Relaxed point defects in Mg3WO6 (R-3)

Each is one defect in a periodic cell, named by the atoms that it adds and removes. Nearby atoms may have rearranged, and its site needn't be the most stable one. Unless it was free, the lattice is the bulk crystal's, which may come from another functional.

One O vacancy (Mg24O47W8), relaxed in r2SCAN:
79
Lattice="0 0 -10.1547 -8.6195 4.9765 -3.3849 0 9.9529 3.3849" pbc="T T T"
O -7.7 6.198 -12.413
W -4.34 2.546 -11.819
Mg -6.529 4.733 -11.352
O -3.377 3.825 -10.784
O -8.025 8.422 -10.825
O -7.654 11.212 -10.819
O -6.915 4.827 -9.403
O -3.369 8.768 -9.067
O -3.666 6.121 -9.032
O -5.762 7.688 -9.002
O -7.984 13.553 -9.003
Mg -2.944 4.212 -8.864
Mg -7.722 8.062 -8.902
Mg -7.279 11.668 -8.901
W -8.573 5 -8.311
Mg -0.759 1.985 -8.1
Mg -5.579 5.796 -8.128
Mg -2.151 7.168 -8.093
Mg -5.084 9.522 -8.072
O -7.107 9.821 -7.98
O -2.728 2.314 -7.861
O -4.84 3.905 -7.933
O -1.601 5.18 -7.458
O -7.742 6.463 -7.536
O -3.674 11.002 -7.421
O -5.931 12.656 -7.424
W -4.3 2.495 -6.786
O -5.318 6.214 -6.176
O -2.75 7.281 -6.185
O -4.956 8.981 -6.143
O -7.692 11.155 -5.683
O -3.435 3.753 -5.585
O -8.03 8.57 -5.646
O -1.497 10.112 -5.64
Mg -2.144 5.316 -5.537
Mg -7.28 6.708 -5.523
Mg -3.495 10.427 -5.507
Mg -6.444 12.784 -5.501
W -4.311 7.483 -5.128
Mg -5.121 4.524 -4.686
Mg -6.475 9.648 -4.705
Mg -2.299 2.319 -4.58
O -0.886 3.752 -4.633
O -7.108 4.823 -4.611
O -0.643 6.392 -4.565
Mg -1.301 8.312 -4.591
O -5.189 11.232 -4.561
O -3.695 6.025 -4.064
O -5.921 7.67 -4.085
O -3.343 8.779 -4.081
O -7.897 13.325 -4.139
W -0.014 4.983 -3.422
O -4.936 3.99 -2.752
O -7.028 9.756 -2.763
O -2.693 2.364 -2.674
O -0.972 8.669 -2.66
O -1.53 5.145 -2.27
Mg -6.436 7.778 -2.151
Mg -2.915 9.215 -2.166
O -3.696 11.083 -2.208
O -5.822 12.608 -2.244
Mg -7.806 12.909 -2.166
Mg -3.526 5.483 -2.131
Mg -0.784 6.998 -1.351
Mg -1.352 3.292 -1.295
Mg -5.643 10.77 -1.284
O -0.607 1.4 -1.169
O -5.202 6.275 -1.177
O -2.784 7.326 -1.193
O -4.93 8.886 -1.201
O -1.599 10.356 -0.748
W -4.279 7.521 -0.045
W -8.601 14.915 -0.037
O -0.968 3.674 0.631
O -0.623 6.44 0.604
O -5.253 11.192 0.642
Mg -2.146 10.353 1.261
W -0.002 4.973 1.654
O -0.865 8.714 2.174
